Relaxed structures from a DFT study of these cases:
- atomic N on the Si-terminated tetragonal MoSi2(112) surface; 1.2 N atoms/nm²
- subsurface interstitial N under the Si-terminated tetragonal MoSi2(112) surface; 1.2 N atoms/nm²
- inward diffusion of N at the Si-terminated tetragonal MoSi2(112) surface; 1.2 N atoms/nm²
- outward diffusion of N at the Si-terminated tetragonal MoSi2(112) surface; 1.2 N atoms/nm²
- the transition state for diffusion of N into the Si-terminated tetragonal MoSi2(112) surface; 1.2 N atoms/nm²

They can include metastable forms, forms that only their symmetry keeps from distorting, and reference structures, such as a clean host or a free molecule. Many lattices were held, and may come from another functional. Learned potentials proposed many of the starting structures, and made any amorphous part.

A slab (20 Mo, 1 N and 48 Si atoms), relaxed in rev-vdW-DF2 with the first 20 atoms held:
69
Lattice="9.0932 0 0 -4.5466 9.0856 0 0 0 24" pbc="T T F"
Si 2.273 3.452 5.5
Si 6.82 3.452 5.5
Si -2.273 7.995 5.5
Si 2.273 7.995 5.5
Si 0 2.289 6.172
Si 4.546 2.289 6.172
Si 0 6.832 6.172
Si 4.546 6.832 6.172
Mo 2.273 1.168 6.82
Mo 6.82 1.168 6.82
Mo -2.273 5.711 6.82
Mo 2.273 5.711 6.82
Si 0 0.047 7.468
Si 4.546 0.047 7.468
Si 0 4.59 7.468
Si 4.546 4.59 7.468
Si 2.273 3.426 8.141
Si 6.82 3.426 8.141
Si -2.273 7.969 8.141
Si 2.273 7.969 8.141
Mo 0.001 2.293 8.802
Mo 4.548 2.294 8.801
Mo 0.001 6.836 8.799
Mo 4.546 6.838 8.8
Si 2.274 1.163 9.405
Si 6.819 1.161 9.401
Si -2.274 5.706 9.398
Si 2.274 5.705 9.4
Si 0 0.003 10.101
Si 4.547 0.006 10.096
Si 0.001 4.548 10.096
Si 4.546 4.551 10.099
Mo 2.275 3.422 10.757
Mo 6.818 3.419 10.754
Mo -2.272 7.971 10.752
Mo 2.271 7.971 10.762
Si 0.007 2.293 11.425
Si 4.546 2.301 11.427
Si -0.001 6.849 11.418
Si 4.543 6.853 11.426
Si 2.271 1.139 12.085
Si 6.817 1.14 12.066
Si -2.272 5.683 12.066
Si 2.271 5.69 12.076
Mo 4.545 0.02 12.741
Mo -0.003 4.555 12.707
Mo 4.542 4.573 12.715
Mo 0.005 0.009 12.752
Si 2.281 3.406 13.323
Si 6.829 3.402 13.305
Si -2.278 7.951 13.316
Si 2.268 7.956 13.343
Si -0.012 6.799 14.088
Si 4.546 6.786 14.124
Si -0.002 2.313 14.19
Si 4.545 2.29 14.168
Mo -2.274 5.659 14.632
Mo 2.255 5.668 14.636
Mo 2.299 1.124 14.653
Mo 6.831 1.109 14.655
Si 0.179 0.009 15.337
Si 4.579 0.008 15.349
Si -0.051 4.582 15.319
Si 4.468 4.578 15.313
Si 2.029 3.357 15.828
Si 6.529 3.35 15.786
Si -2.042 7.862 15.806
Si 2.13 7.822 15.916
N 3.288 9.061 16.274

A slab (20 Mo, 1 N and 48 Si atoms), relaxed in rev-vdW-DF2 with the first 20 atoms held:
69
Lattice="9.0932 0 0 -4.5466 9.0856 0 0 0 24" pbc="T T F"
Si 2.273 3.452 5.5
Si 6.82 3.452 5.5
Si -2.273 7.995 5.5
Si 2.273 7.995 5.5
Si 0 2.289 6.172
Si 4.546 2.289 6.172
Si 0 6.832 6.172
Si 4.546 6.832 6.172
Mo 2.273 1.168 6.82
Mo 6.82 1.168 6.82
Mo -2.273 5.711 6.82
Mo 2.273 5.711 6.82
Si 0 0.047 7.468
Si 4.546 0.047 7.468
Si 0 4.59 7.468
Si 4.546 4.59 7.468
Si 2.273 3.426 8.141
Si 6.82 3.426 8.141
Si -2.273 7.969 8.141
Si 2.273 7.969 8.141
Mo 0 2.294 8.801
Mo 4.547 2.293 8.803
Mo 0.002 6.838 8.799
Mo 4.546 6.836 8.799
Si 2.273 1.163 9.406
Si 6.82 1.16 9.401
Si -2.274 5.706 9.398
Si 2.272 5.705 9.4
Si 0 0.005 10.096
Si 4.546 0.002 10.1
Si 4.546 4.548 10.098
Si 0.001 4.551 10.098
Mo 2.272 3.421 10.758
Mo 6.82 3.418 10.754
Mo -2.277 7.969 10.752
Mo 2.273 7.969 10.763
Si 0.005 2.299 11.428
Si 4.542 2.292 11.425
Si 4.545 6.848 11.419
Si 0.001 6.854 11.428
Si 2.275 1.138 12.087
Si 6.826 1.138 12.061
Si -2.275 5.682 12.064
Si 2.274 5.687 12.079
Mo 0 0.016 12.741
Mo -0.001 4.574 12.709
Mo 4.544 4.554 12.71
Mo 4.544 0.009 12.752
Si 2.271 3.404 13.322
Si 6.827 3.397 13.303
Si -2.272 7.951 13.316
Si 2.273 7.954 13.342
Si -0.004 6.784 14.132
Si 4.55 6.792 14.096
Si -0.028 2.296 14.18
Si 4.527 2.313 14.202
Mo 6.813 1.111 14.645
Mo -2.28 5.66 14.631
Mo 2.277 5.658 14.645
Mo 2.245 1.122 14.655
Si 4.369 0.013 15.334
Si 9.052 0.005 15.343
Si -0.042 4.567 15.305
Si 4.503 4.575 15.319
Si 2.071 3.355 15.832
Si 6.681 3.374 15.793
Si -2.505 7.866 15.808
Si 2.404 7.833 15.909
N 1.254 9.075 16.28

A slab (20 Mo, 1 N and 48 Si atoms), relaxed in rev-vdW-DF2 with the first 20 atoms held:
69
Lattice="9.0932 0 0 -4.5466 9.0856 0 0 0 24" pbc="T T F"
Si 2.273 3.452 5.5
Si 6.82 3.452 5.5
Si -2.273 7.995 5.5
Si 2.273 7.995 5.5
Si 0 2.289 6.172
Si 4.546 2.289 6.172
Si 0 6.832 6.172
Si 4.546 6.832 6.172
Mo 2.273 1.168 6.82
Mo 6.82 1.168 6.82
Mo -2.273 5.711 6.82
Mo 2.273 5.711 6.82
Si 0 0.047 7.468
Si 4.546 0.047 7.468
Si 0 4.59 7.468
Si 4.546 4.59 7.468
Si 2.273 3.426 8.141
Si 6.82 3.426 8.141
Si -2.273 7.969 8.141
Si 2.273 7.969 8.141
Mo -0.003 2.294 8.797
Mo 4.549 2.296 8.793
Mo 0.001 6.833 8.803
Mo 4.545 6.837 8.796
Si 2.276 1.164 9.398
Si 6.819 1.163 9.407
Si -2.274 5.7 9.401
Si 2.272 5.703 9.4
Si 0.005 0.007 10.095
Si 4.548 0.013 10.101
Si -0.003 4.543 10.101
Si 4.547 4.546 10.094
Mo 2.27 3.425 10.749
Mo -2.269 7.971 10.743
Mo 6.814 3.415 10.778
Mo 2.268 7.968 10.754
Si 0.005 2.294 11.424
Si 4.558 2.308 11.428
Si 0 6.842 11.432
Si 4.537 6.844 11.411
Si 2.283 1.142 12.071
Si 6.846 1.126 12.093
Si -2.291 5.714 12.068
Si 2.259 5.68 12.07
Mo 0.025 0.007 12.712
Mo 4.558 0.034 12.716
Mo -0.038 4.524 12.735
Mo 4.513 4.576 12.714
Si 2.244 3.422 13.301
Si 2.267 7.898 13.316
Si -2.252 7.962 13.326
Si 6.808 3.482 13.356
Si 4.451 2.342 14.076
Si 4.534 6.865 14.142
Si 0.017 2.227 14.178
Si -0.001 6.846 14.187
Mo 2.216 5.639 14.634
Mo -2.259 5.739 14.62
Mo 6.966 0.886 14.668
Mo 2.345 1.14 14.658
N 6.064 2.663 14.866
Si -4.452 9.058 15.349
Si -0.017 9.061 15.317
Si -0.169 4.537 15.355
Si 4.482 4.808 15.364
Si 2.027 3.349 15.781
Si -2.305 7.891 15.845
Si 2.047 7.798 15.884
Si 6.39 3.612 16.417

A slab (20 Mo, 1 N and 48 Si atoms), relaxed in rev-vdW-DF2 with the first 20 atoms held:
69
Lattice="9.0932 0 0 -4.5466 9.0856 0 0 0 24" pbc="T T F"
Si 2.273 3.452 5.5
Si 6.82 3.452 5.5
Si -2.273 7.995 5.5
Si 2.273 7.995 5.5
Si 0 2.289 6.172
Si 4.546 2.289 6.172
Si 0 6.832 6.172
Si 4.546 6.832 6.172
Mo 2.273 1.168 6.82
Mo 6.82 1.168 6.82
Mo -2.273 5.711 6.82
Mo 2.273 5.711 6.82
Si 0 0.047 7.468
Si 4.546 0.047 7.468
Si 0 4.59 7.468
Si 4.546 4.59 7.468
Si 2.273 3.426 8.141
Si 6.82 3.426 8.141
Si -2.273 7.969 8.141
Si 2.273 7.969 8.141
Mo 0.003 2.296 8.808
Mo 4.544 2.296 8.815
Mo -0.001 6.839 8.79
Mo 4.547 6.839 8.81
Si 2.273 1.167 9.402
Si 6.821 1.16 9.403
Si -2.271 5.704 9.383
Si 2.272 5.708 9.41
Si 0.002 0.007 10.099
Si 4.55 0.011 10.097
Si 0.001 4.548 10.104
Si 4.541 4.544 10.094
Mo 2.257 3.43 10.779
Mo 6.839 3.419 10.762
Mo -2.269 7.961 10.762
Mo 2.265 7.96 10.767
Si 0.003 2.297 11.419
Si 4.555 2.286 11.438
Si -0.004 6.843 11.37
Si 4.53 6.844 11.423
Si -2.348 5.657 12.004
Si 2.292 1.138 12.079
Si 6.817 1.132 12.093
Si 2.279 5.697 12.12
Mo 0.009 0.016 12.718
Mo 4.552 4.544 12.713
Mo 0.015 9.074 12.716
Mo -0.008 4.677 12.788
Si 6.834 3.399 13.34
Si -2.237 7.933 13.326
Si 2.28 3.418 13.35
Si 2.31 7.947 13.363
N -0.486 6.795 13.564
Si 0.029 2.262 14.141
Si 4.574 2.309 14.137
Si 4.6 6.837 14.184
Mo 2.314 1.093 14.63
Mo -2.172 5.681 14.575
Mo 6.856 1.115 14.668
Mo 2.362 5.643 14.706
Si 0.182 6.851 15.194
Si 0.064 0.06 15.303
Si 4.592 4.541 15.323
Si 4.587 0.158 15.386
Si 0.041 4.427 15.397
Si 2.279 3.299 15.894
Si 6.75 3.355 15.881
Si -2.403 7.875 15.94
Si 2.55 7.882 15.913

A slab (20 Mo, 1 N and 48 Si atoms), relaxed in rev-vdW-DF2 with the first 20 atoms held:
69
Lattice="9.0932 0 0 -4.5466 9.0856 0 0 0 24" pbc="T T F"
Si 2.273 3.452 5.5
Si 6.82 3.452 5.5
Si -2.273 7.995 5.5
Si 2.273 7.995 5.5
Si 0 2.289 6.172
Si 4.546 2.289 6.172
Si 0 6.832 6.172
Si 4.546 6.832 6.172
Mo 2.273 1.168 6.82
Mo 6.82 1.168 6.82
Mo -2.273 5.711 6.82
Mo 2.273 5.711 6.82
Si 0 0.047 7.468
Si 4.546 0.047 7.468
Si 0 4.59 7.468
Si 4.546 4.59 7.468
Si 2.273 3.426 8.141
Si 6.82 3.426 8.141
Si -2.273 7.969 8.141
Si 2.273 7.969 8.141
Mo 0.023 2.303 8.844
Mo 4.548 2.293 8.83
Mo -0.016 6.834 8.81
Mo 4.547 6.831 8.778
Si 2.219 5.734 9.331
Si 2.288 1.157 9.432
Si 6.821 1.161 9.419
Si -2.257 5.696 9.415
Si 4.625 4.545 9.979
Si 9.082 0.01 10.089
Si 0.003 4.533 10.135
Si -0.01 9.078 10.116
Mo 2.334 3.411 10.835
Mo 6.816 3.406 10.788
Mo -2.275 7.923 10.778
Mo 2.237 7.96 10.753
Si -0.039 6.812 11.439
Si 4.527 6.889 11.361
Si 4.608 2.221 11.482
Si 0.046 2.267 11.484
N 3.746 5.123 11.488
Si 2.293 1.083 12.131
Si 6.855 1.081 12.118
Si 2.142 5.748 12.123
Si -2.275 5.623 12.158
Mo 0.019 9.04 12.742
Mo 4.57 9.025 12.731
Mo 0.029 4.495 12.76
Mo 4.683 4.342 13.061
Si 2.269 3.321 13.443
Si 6.943 3.297 13.358
Si -2.243 7.876 13.375
Si 2.296 7.901 13.361
Si 4.544 2.115 14.254
Si 0.014 2.207 14.309
Si 0.025 6.777 14.273
Si 4.587 6.774 14.269
Mo 2.294 1.017 14.693
Mo 6.864 1.008 14.692
Mo -2.225 5.59 14.716
Mo 2.3 5.6 14.664
Si 4.566 8.996 15.348
Si -0.013 4.51 15.397
Si 0.011 8.983 15.359
Si 4.461 4.62 15.623
Si 6.363 3.251 15.765
Si 2.072 3.243 15.903
Si -2.329 7.798 15.898
Si 2.279 7.804 15.883

A slab (20 Mo, 1 N and 48 Si atoms), relaxed in rev-vdW-DF2 with the first 20 atoms held:
69
Lattice="9.0932 0 0 -4.5466 9.0856 0 0 0 24" pbc="T T F"
Si 2.273 3.452 5.5
Si 6.82 3.452 5.5
Si -2.273 7.995 5.5
Si 2.273 7.995 5.5
Si 0 2.289 6.172
Si 4.546 2.289 6.172
Si 0 6.832 6.172
Si 4.546 6.832 6.172
Mo 2.273 1.168 6.82
Mo 6.82 1.168 6.82
Mo -2.273 5.711 6.82
Mo 2.273 5.711 6.82
Si 0 0.047 7.468
Si 4.546 0.047 7.468
Si 0 4.59 7.468
Si 4.546 4.59 7.468
Si 2.273 3.426 8.141
Si 6.82 3.426 8.141
Si -2.273 7.969 8.141
Si 2.273 7.969 8.141
Mo 0 2.291 8.831
Mo 4.523 2.302 8.844
Mo -0.001 6.832 8.776
Mo 4.564 6.834 8.811
Si 2.33 5.738 9.328
Si 2.259 1.156 9.431
Si 6.819 1.16 9.419
Si -2.289 5.696 9.417
Si -0.081 4.542 9.972
Si 4.558 0.01 10.088
Si 4.545 4.533 10.135
Si -4.537 9.077 10.116
Mo 2.208 3.408 10.836
Mo 6.821 3.405 10.787
Mo -2.272 7.921 10.78
Mo 2.309 7.962 10.751
Si 4.587 6.814 11.441
Si 0.02 6.891 11.365
Si -0.059 2.218 11.481
Si 4.509 2.265 11.482
N 0.818 5.136 11.462
Si 2.244 1.082 12.134
Si 6.782 1.083 12.119
Si 2.413 5.749 12.129
Si -2.267 5.615 12.158
Mo -0.028 9.029 12.736
Mo 4.522 9.04 12.748
Mo 4.521 4.493 12.763
Mo -0.119 4.345 13.029
Si 2.302 3.319 13.423
Si 6.746 3.296 13.384
Si -2.307 7.873 13.376
Si 2.241 7.898 13.358
Si -0.086 2.15 14.295
Si 4.493 2.198 14.286
Si -0.051 6.756 14.278
Si 4.504 6.774 14.272
Mo 2.237 1.023 14.698
Mo 6.757 1.001 14.7
Mo -2.324 5.577 14.722
Mo 2.239 5.592 14.663
Si 4.445 4.507 15.391
Si -0.085 8.989 15.351
Si 4.469 8.991 15.361
Si -0.105 4.556 15.587
Si 1.895 3.238 15.855
Si 6.506 3.224 15.865
Si -2.426 7.801 15.895
Si 2.06 7.775 15.874

A slab (20 Mo, 1 N and 48 Si atoms), relaxed in rev-vdW-DF2 with the first 20 atoms held:
69
Lattice="9.0932 0 0 -4.5466 9.0856 0 0 0 24" pbc="T T F"
Si 2.273 3.452 5.5
Si 6.82 3.452 5.5
Si -2.273 7.995 5.5
Si 2.273 7.995 5.5
Si 0 2.289 6.172
Si 4.546 2.289 6.172
Si 0 6.832 6.172
Si 4.546 6.832 6.172
Mo 2.273 1.168 6.82
Mo 6.82 1.168 6.82
Mo -2.273 5.711 6.82
Mo 2.273 5.711 6.82
Si 0 0.047 7.468
Si 4.546 0.047 7.468
Si 0 4.59 7.468
Si 4.546 4.59 7.468
Si 2.273 3.426 8.141
Si 6.82 3.426 8.141
Si -2.273 7.969 8.141
Si 2.273 7.969 8.141
Mo 0.004 2.3 8.793
Mo 4.544 2.294 8.805
Mo -0.013 6.842 8.825
Mo 4.557 6.834 8.815
Si 2.255 1.149 9.393
Si 6.828 1.162 9.391
Si -2.264 5.709 9.407
Si 2.268 5.7 9.405
Si 4.574 0.007 10.087
Si 9.064 0.017 10.071
Si 0.007 4.545 10.105
Si 4.546 4.549 10.092
Mo 6.833 3.439 10.745
Mo 2.281 7.947 10.743
Mo 2.275 3.393 10.766
Mo -2.289 7.979 10.788
Si -0.008 2.285 11.445
Si 4.654 2.333 11.41
Si 4.517 6.791 11.433
Si 0.032 6.817 11.469
Si 2.573 1.235 11.988
Si 6.798 1.174 12.054
Si 2.28 5.645 12.099
Si -2.282 5.663 12.087
Mo 0.015 4.53 12.727
Mo 4.558 4.523 12.723
Mo 4.317 9.048 12.714
Mo 0.113 9.08 12.701
N -2.842 8.953 12.766
Si 2.263 3.37 13.344
Si 6.836 3.381 13.35
Si 2.245 7.857 13.383
Si -1.821 7.735 13.505
Si -0.008 2.245 14.202
Si 4.565 2.257 14.221
Si 4.527 6.79 14.199
Si 0.119 6.709 14.446
Mo 2.311 1.026 14.567
Mo 6.826 1.064 14.646
Mo -2.255 5.609 14.656
Mo 2.307 5.572 14.675
Si -0.006 4.424 15.345
Si 4.544 4.495 15.324
Si 0.001 9.04 15.329
Si 4.49 9.077 15.374
Si 2.192 3.213 15.862
Si 6.686 3.265 15.877
Si -2.616 7.827 15.892
Si 2.213 7.822 15.92

A slab (20 Mo, 1 N and 48 Si atoms), relaxed in rev-vdW-DF2 with the first 20 atoms held:
69
Lattice="9.0932 0 0 -4.5466 9.0856 0 0 0 24" pbc="T T F"
Si 2.273 3.452 5.5
Si 6.82 3.452 5.5
Si -2.273 7.995 5.5
Si 2.273 7.995 5.5
Si 0 2.289 6.172
Si 4.546 2.289 6.172
Si 0 6.832 6.172
Si 4.546 6.832 6.172
Mo 2.273 1.168 6.82
Mo 6.82 1.168 6.82
Mo -2.273 5.711 6.82
Mo 2.273 5.711 6.82
Si 0 0.047 7.468
Si 4.546 0.047 7.468
Si 0 4.59 7.468
Si 4.546 4.59 7.468
Si 2.273 3.426 8.141
Si 6.82 3.426 8.141
Si -2.273 7.969 8.141
Si 2.273 7.969 8.141
Mo 0 2.293 8.788
Mo 4.547 2.29 8.79
Mo 0 6.837 8.796
Mo 4.547 6.838 8.786
Si 2.274 1.16 9.404
Si 6.819 1.16 9.403
Si -2.271 5.705 9.403
Si 2.27 5.705 9.402
Si 0 0.017 10.124
Si 4.546 0.004 10.105
Si 4.547 4.541 10.091
Si 0 4.556 10.097
Mo 2.275 3.423 10.743
Mo 6.817 3.424 10.742
Mo -2.276 7.964 10.757
Mo 2.274 7.965 10.756
Si 0.001 2.305 11.395
Si 4.549 2.276 11.42
Si 4.546 6.836 11.369
Si 0 6.864 11.451
Si 2.261 1.138 12.089
Si 6.83 1.137 12.086
Si -2.262 5.69 12.078
Si 2.262 5.692 12.075
Mo 0 0.021 12.711
Mo 4.544 0.023 12.716
Mo 4.547 4.539 12.693
Mo -0.003 4.571 12.71
Si 2.301 3.403 13.31
Si 6.812 3.4 13.306
Si -2.228 7.953 13.346
Si 2.222 7.956 13.347
Si 4.546 6.733 13.914
Si -0.013 2.336 13.982
Si 4.527 2.272 14.227
Si 0.002 6.873 14.381
Mo -2.304 5.639 14.64
Mo 2.299 5.651 14.628
Mo 2.255 1.107 14.673
Mo 6.846 1.106 14.67
Si -0.059 4.58 15.314
Si 4.488 4.579 15.305
Si 4.547 0.037 15.371
Si 0 0.599 15.609
Si 2.006 3.337 15.773
Si 6.546 3.318 15.772
Si -2.889 7.769 15.815
Si 2.895 7.776 15.815
N 4.55 8.155 16.486

A slab (20 Mo, 1 N and 48 Si atoms), relaxed in rev-vdW-DF2 with the first 20 atoms held:
69
Lattice="9.0932 0 0 -4.5466 9.0856 0 0 0 24" pbc="T T F"
Si 2.273 3.452 5.5
Si 6.82 3.452 5.5
Si -2.273 7.995 5.5
Si 2.273 7.995 5.5
Si 0 2.289 6.172
Si 4.546 2.289 6.172
Si 0 6.832 6.172
Si 4.546 6.832 6.172
Mo 2.273 1.168 6.82
Mo 6.82 1.168 6.82
Mo -2.273 5.711 6.82
Mo 2.273 5.711 6.82
Si 0 0.047 7.468
Si 4.546 0.047 7.468
Si 0 4.59 7.468
Si 4.546 4.59 7.468
Si 2.273 3.426 8.141
Si 6.82 3.426 8.141
Si -2.273 7.969 8.141
Si 2.273 7.969 8.141
Mo 0 2.292 8.806
Mo 4.547 2.292 8.803
Mo 0 6.838 8.803
Mo 4.547 6.839 8.797
Si 2.272 1.161 9.405
Si 6.822 1.161 9.406
Si -2.275 5.705 9.401
Si 2.275 5.705 9.4
Si 0.001 0.01 10.102
Si 4.547 0.002 10.089
Si 0 4.547 10.093
Si 4.547 4.549 10.094
Mo 2.272 3.424 10.754
Mo 6.821 3.424 10.755
Mo -2.285 7.97 10.762
Mo 2.286 7.971 10.762
Si 0 2.291 11.44
Si 4.546 2.292 11.418
Si 4.547 6.845 11.425
Si 0 6.85 11.414
Si 2.276 1.144 12.066
Si 6.817 1.146 12.067
Si -2.277 5.68 12.072
Si 2.278 5.681 12.071
Mo 4.547 0.005 12.722
Mo 4.546 4.548 12.702
Mo 0.001 4.562 12.711
Mo 4.549 9.071 12.772
Si 2.262 3.398 13.326
Si 6.816 3.403 13.332
Si -2.265 7.921 13.355
Si 2.266 7.925 13.355
Si 4.545 6.749 14.085
Si 0.001 6.832 14.098
Si 4.542 2.296 14.177
Si -0.021 2.643 14.345
Mo 2.271 1.1 14.607
Mo 6.813 1.108 14.608
Mo 2.258 5.65 14.645
Mo -2.258 5.65 14.647
N 0 0.955 14.765
Si 4.544 0.057 15.3
Si 4.55 4.55 15.294
Si 0.001 4.7 15.454
Si 4.536 8.573 15.702
Si 2.381 3.326 15.87
Si 6.721 3.331 15.889
Si -2.107 7.854 15.905
Si 2.084 7.855 15.899

A slab (20 Mo, 1 N and 48 Si atoms), relaxed in rev-vdW-DF2 with the first 20 atoms held:
69
Lattice="9.0932 0 0 -4.5466 9.0856 0 0 0 24" pbc="T T F"
Si 2.273 3.452 5.5
Si 6.82 3.452 5.5
Si -2.273 7.995 5.5
Si 2.273 7.995 5.5
Si 0 2.289 6.172
Si 4.546 2.289 6.172
Si 0 6.832 6.172
Si 4.546 6.832 6.172
Mo 2.273 1.168 6.82
Mo 6.82 1.168 6.82
Mo -2.273 5.711 6.82
Mo 2.273 5.711 6.82
Si 0 0.047 7.468
Si 4.546 0.047 7.468
Si 0 4.59 7.468
Si 4.546 4.59 7.468
Si 2.273 3.426 8.141
Si 6.82 3.426 8.141
Si -2.273 7.969 8.141
Si 2.273 7.969 8.141
Mo 0.001 2.292 8.795
Mo 4.548 2.292 8.792
Mo 0.001 6.837 8.794
Mo 4.546 6.838 8.789
Si 2.275 1.16 9.403
Si 6.819 1.163 9.401
Si -2.274 5.703 9.404
Si 2.274 5.704 9.401
Si 0.003 0.006 10.117
Si 4.546 0.006 10.094
Si 4.548 4.547 10.099
Si 0 4.55 10.109
Mo 2.275 3.427 10.744
Mo -2.278 7.961 10.745
Mo 2.285 7.968 10.747
Mo 6.821 3.427 10.75
Si -0.016 2.297 11.396
Si 4.549 2.304 11.429
Si -0.006 6.844 11.422
Si 4.547 6.844 11.415
Si 2.276 1.143 12.065
Si 6.811 1.156 12.064
Si -2.261 5.676 12.089
Si 2.271 5.688 12.077
Mo 0.009 4.538 12.749
Mo 4.559 4.57 12.718
Mo -0.018 9.082 12.685
Mo 0.015 0.025 12.757
Si 2.292 3.412 13.31
Si -2.293 7.946 13.325
Si 2.247 7.975 13.295
Si 6.818 3.421 13.402
Si 0.082 2.316 14.059
Si 4.594 6.794 14.067
Si 0.05 6.898 14.125
Si 4.6 2.317 14.183
Mo 2.355 1.106 14.6
Mo 6.782 1.126 14.57
Mo 2.297 5.678 14.629
Mo -2.265 5.672 14.662
Si 4.651 0.097 15.329
Si 4.635 4.635 15.355
Si 0.02 4.828 15.35
Si 0.12 0.317 15.552
N -0.648 1.986 15.743
Si 2.671 3.305 15.736
Si 2.78 7.896 15.694
Si -1.856 7.855 15.762
Si 7.059 2.938 16.439

A slab (20 Mo, 1 N and 48 Si atoms), relaxed in rev-vdW-DF2 with the first 20 atoms held:
69
Lattice="9.0932 0 0 -4.5466 9.0856 0 0 0 24" pbc="T T F"
Si 2.273 3.452 5.5
Si 6.82 3.452 5.5
Si -2.273 7.995 5.5
Si 2.273 7.995 5.5
Si 0 2.289 6.172
Si 4.546 2.289 6.172
Si 0 6.832 6.172
Si 4.546 6.832 6.172
Mo 2.273 1.168 6.82
Mo 6.82 1.168 6.82
Mo -2.273 5.711 6.82
Mo 2.273 5.711 6.82
Si 0 0.047 7.468
Si 4.546 0.047 7.468
Si 0 4.59 7.468
Si 4.546 4.59 7.468
Si 2.273 3.426 8.141
Si 6.82 3.426 8.141
Si -2.273 7.969 8.141
Si 2.273 7.969 8.141
Mo 0 2.293 8.794
Mo 4.546 2.292 8.792
Mo -0.001 6.836 8.794
Mo 4.548 6.838 8.788
Si 2.274 1.163 9.402
Si 6.818 1.16 9.402
Si -2.275 5.703 9.4
Si 2.275 5.703 9.403
Si -0.002 0.006 10.115
Si 4.549 0.007 10.094
Si 4.546 4.547 10.1
Si 0.001 4.55 10.108
Mo 6.818 3.426 10.742
Mo -2.284 7.968 10.746
Mo 2.279 7.961 10.744
Mo 2.273 3.428 10.751
Si 0.015 2.297 11.397
Si 4.544 2.305 11.432
Si 0.006 6.843 11.42
Si 4.547 6.844 11.416
Si 6.817 1.143 12.065
Si 2.285 1.157 12.065
Si -2.27 5.689 12.076
Si 2.263 5.677 12.088
Mo -0.008 4.536 12.748
Mo 4.536 4.572 12.719
Mo 0.019 9.081 12.682
Mo 9.078 0.026 12.756
Si 6.801 3.41 13.308
Si 2.291 7.944 13.324
Si -2.246 7.974 13.293
Si 2.275 3.42 13.403
Si -0.077 2.316 14.059
Si 4.502 6.795 14.073
Si -0.047 6.899 14.125
Si 4.496 2.317 14.194
Mo 2.314 1.121 14.567
Mo 6.739 1.107 14.598
Mo -2.297 5.676 14.63
Mo 2.268 5.676 14.659
Si 4.446 0.093 15.327
Si 4.453 4.623 15.355
Si -0.015 4.83 15.35
Si -0.117 0.305 15.539
N 0.651 1.978 15.742
Si 6.436 3.312 15.733
Si -2.773 7.892 15.694
Si 1.868 7.862 15.763
Si 2.033 2.919 16.452

A slab (20 Mo, 1 N and 48 Si atoms), relaxed in rev-vdW-DF2 with the first 20 atoms held:
69
Lattice="9.0932 0 0 -4.5466 9.0856 0 0 0 24" pbc="T T F"
Si 2.273 3.452 5.5
Si 6.82 3.452 5.5
Si -2.273 7.995 5.5
Si 2.273 7.995 5.5
Si 0 2.289 6.172
Si 4.546 2.289 6.172
Si 0 6.832 6.172
Si 4.546 6.832 6.172
Mo 2.273 1.168 6.82
Mo 6.82 1.168 6.82
Mo -2.273 5.711 6.82
Mo 2.273 5.711 6.82
Si 0 0.047 7.468
Si 4.546 0.047 7.468
Si 0 4.59 7.468
Si 4.546 4.59 7.468
Si 2.273 3.426 8.141
Si 6.82 3.426 8.141
Si -2.273 7.969 8.141
Si 2.273 7.969 8.141
Mo -0.001 2.284 8.831
Mo 4.55 2.293 8.825
Mo -0.002 6.839 8.795
Mo 4.536 6.835 8.796
Si 2.279 1.155 9.41
Si 6.827 1.163 9.422
Si -2.281 5.717 9.391
Si 2.277 5.7 9.398
Si 0.032 4.568 10.046
Si 4.539 0.004 10.102
Si 4.547 4.549 10.104
Si 4.528 9.05 10.092
Mo 6.805 3.485 10.708
Mo 2.28 7.949 10.749
Mo 2.253 3.402 10.772
Mo -2.289 7.963 10.761
Si 0.097 2.13 11.398
Si 4.537 6.829 11.441
Si -0.014 6.877 11.408
Si 4.548 2.279 11.461
Si 6.737 1.005 12.12
Si 2.276 1.115 12.137
Si -2.322 5.714 12.088
Si 2.289 5.675 12.059
N -1.04 3.066 12.372
Mo 4.559 4.509 12.729
Mo 0.034 4.723 12.673
Mo -0.041 9.066 12.749
Mo 4.537 9.044 12.758
Si 2.227 3.383 13.349
Si -2.298 7.917 13.351
Si 2.278 7.897 13.355
Si 6.68 3.3 13.476
Si -0.026 6.822 14.214
Si 4.531 6.753 14.189
Si 4.503 2.241 14.263
Mo -2.272 5.582 14.642
Mo 2.249 5.605 14.642
Mo 2.259 1.068 14.684
Mo 6.779 1.054 14.684
Si 0.016 2.122 14.665
Si 0.022 4.516 15.273
Si 4.573 4.522 15.342
Si 4.504 8.917 15.4
Si -0.052 9.041 15.359
Si 2.464 3.299 15.878
Si 7.023 3.276 15.925
Si -2.323 7.792 15.859
Si 2.082 7.795 15.857
